Relaxed surfaces of Sc5Hg2B8 (P-3m1)

Miller indices refer to the conventional cell with roughly a = 3.2 Å, c = 21.3 Å. A slab's termination, or an adsorbate's site, needn't be the most stable one. Unless it was free, the lattice is the bulk crystal's, which may come from another functional.

A (0001) slab (8 B, 2 Hg and 5 Sc atoms), relaxed in r2SCAN:
15
Lattice="3.1701 0 0 -1.5851 2.7454 0 0 0 33.6545" pbc="T T F"
Hg 1.585 0.915 7.385
Sc 0 0 9.851
B 1.585 0.915 11.531
B 0 1.83 11.534
Sc 0 0 13.312
B 1.585 0.915 15.068
B 0 1.83 15.068
Sc 0 0 16.827
B 1.585 0.915 18.587
B 0 1.83 18.587
Sc 0 0 20.343
B 1.585 0.915 22.12
B 0 1.83 22.124
Sc 0 0 23.804
Hg 0 1.83 26.269

A (0001) slab with O added as an adsorbate (32 B, 8 Hg, 1 O and 20 Sc atoms), relaxed in r2SCAN with the first 32 atoms held:
61
Lattice="6.3402 0 0 -3.1701 5.4908 0 0 0 33.6545" pbc="T T F"
Hg 1.585 0.915 6.135
Hg 4.755 0.915 6.135
Hg 0 3.661 6.135
Hg 3.17 3.661 6.135
Sc 0 0 8.601
Sc 3.17 0 8.601
Sc -1.585 2.745 8.601
Sc 1.585 2.745 8.601
B 1.585 0.915 10.281
B 4.755 0.915 10.281
B 0 1.83 10.284
B 3.17 1.83 10.284
B 0 3.661 10.281
B 3.17 3.661 10.281
B -1.585 4.576 10.284
B 1.585 4.576 10.284
Sc 0 0 12.062
Sc 3.17 0 12.062
Sc -1.585 2.745 12.062
Sc 1.585 2.745 12.062
B 1.585 0.915 13.818
B 4.755 0.915 13.818
B 0 1.83 13.818
B 3.17 1.83 13.818
B 0 3.661 13.818
B 3.17 3.661 13.818
B -1.585 4.576 13.818
B 1.585 4.576 13.818
Sc 0 0 15.577
Sc 3.17 0 15.577
Sc -1.585 2.745 15.577
Sc 1.585 2.745 15.577
B 1.585 0.915 17.331
B 4.755 0.915 17.334
B 0 1.83 17.334
B 3.17 1.83 17.334
B 0 3.661 17.334
B 3.17 3.661 17.334
B -1.585 4.576 17.334
B 1.585 4.576 17.331
Sc 3.171 0 19.095
Sc 6.34 0 19.095
Sc -1.585 2.745 19.091
Sc 1.585 2.746 19.095
B 1.585 0.915 20.863
B 4.755 0.922 20.877
B -0.006 1.834 20.868
B 3.176 1.834 20.868
B -0.006 3.657 20.877
B 3.176 3.657 20.877
B -1.585 4.569 20.868
B 1.585 4.576 20.865
Sc 0.006 0.004 22.524
Sc 3.164 0.004 22.524
Sc 1.585 2.738 22.524
Sc -1.585 2.745 22.629
Hg 1.585 4.576 24.933
Hg 0.01 1.824 24.957
Hg 3.16 1.825 24.958
Hg -1.585 4.587 24.957
O 1.585 0.915 26.278

A (0001) slab with O added as an adsorbate (32 B, 8 Hg, 1 O and 20 Sc atoms), relaxed in r2SCAN with the first 32 atoms held:
61
Lattice="6.3402 0 0 -3.1701 5.4908 0 0 0 33.6545" pbc="T T F"
Hg 1.585 0.915 6.135
Hg 4.755 0.915 6.135
Hg 0 3.661 6.135
Hg 3.17 3.661 6.135
Sc 0 0 8.601
Sc 3.17 0 8.601
Sc -1.585 2.745 8.601
Sc 1.585 2.745 8.601
B 1.585 0.915 10.281
B 4.755 0.915 10.281
B 0 1.83 10.284
B 3.17 1.83 10.284
B 0 3.661 10.281
B 3.17 3.661 10.281
B -1.585 4.576 10.284
B 1.585 4.576 10.284
Sc 0 0 12.062
Sc 3.17 0 12.062
Sc -1.585 2.745 12.062
Sc 1.585 2.745 12.062
B 1.585 0.915 13.818
B 4.755 0.915 13.818
B 0 1.83 13.818
B 3.17 1.83 13.818
B 0 3.661 13.818
B 3.17 3.661 13.818
B -1.585 4.576 13.818
B 1.585 4.576 13.818
Sc 0 0 15.577
Sc 3.17 0 15.577
Sc -1.585 2.745 15.577
Sc 1.585 2.745 15.577
B 1.585 0.915 17.333
B 4.755 0.915 17.333
B 0 1.83 17.332
B 3.17 1.83 17.335
B 0 3.661 17.333
B 3.17 3.661 17.333
B -1.585 4.576 17.332
B 1.585 4.576 17.332
Sc 0 0 19.09
Sc -1.585 2.746 19.094
Sc 1.585 2.746 19.094
Sc 0 5.49 19.094
B 1.59 0.918 20.871
B 4.75 0.918 20.871
B 0 1.832 20.857
B 3.17 1.83 20.886
B 0 3.661 20.876
B 3.17 3.655 20.871
B -1.584 4.575 20.857
B 1.584 4.575 20.857
Sc 0 0 22.501
Sc -1.559 2.76 22.561
Sc 1.559 2.76 22.561
Sc 0 5.461 22.561
Hg 0 1.793 24.931
Hg -1.617 4.594 24.931
Hg 1.617 4.594 24.931
Hg 3.17 1.83 25.028
O 0 0 26.302
